Relaxed structures: Pnma GeSe(100) on Pnma MgB4(100)

2 cells of GeSe(100) on 1 of MgB4(100), with [001] along [010]; the film is strained by −2.4% and −4.2% in the plane and +1.3% along its normal. The learned potential PET-MAD placed the film on the substrate, for up to three pairs of terminations. DFT then relaxed up to 6 Å on each side of the interface, with the rest of the substrate held and the rest of the film rigid, and the same atoms of each slab alone.

The strained slab of Pnma GeSe(100) alone (20 Ge and 20 Se atoms), relaxed in r2SCAN+rVV10:
40
Lattice="4.3772 0 0 0 7.3931 0 0 0 38.4" pbc="T T F"
Ge 3.917 1.121 6.745
Ge 3.917 4.818 6.744
Se 1.268 2.969 6.925
Se 1.267 6.666 6.926
Se 3.461 1.121 9.235
Se 3.462 4.817 9.235
Ge 1.73 2.97 9.433
Ge 1.73 6.666 9.434
Ge 0.772 1.094 12.292
Ge 0.772 4.79 12.292
Se 3.439 2.935 12.548
Se 3.439 6.632 12.548
Se 1.25 1.086 14.827
Se 1.25 4.782 14.827
Ge 2.958 2.939 15.084
Ge 2.958 6.636 15.084
Ge 3.907 1.071 17.815
Ge 3.907 4.768 17.815
Se 1.237 2.926 18.07
Se 1.237 6.622 18.07
Se 3.427 1.078 20.347
Se 3.427 4.775 20.347
Ge 1.719 2.92 20.602
Ge 1.719 6.617 20.602
Ge 0.772 1.094 23.341
Ge 0.772 4.79 23.341
Se 3.439 2.935 23.596
Se 3.439 6.632 23.596
Se 1.25 1.086 25.875
Se 1.25 4.782 25.875
Ge 2.958 2.939 26.132
Ge 2.958 6.636 26.132
Ge 3.935 1.081 29.017
Ge 3.935 4.778 29.017
Se 1.284 2.929 29.198
Se 1.284 6.626 29.198
Se 3.463 1.081 31.523
Se 3.463 4.777 31.523
Ge 1.733 2.928 31.703
Ge 1.733 6.625 31.703
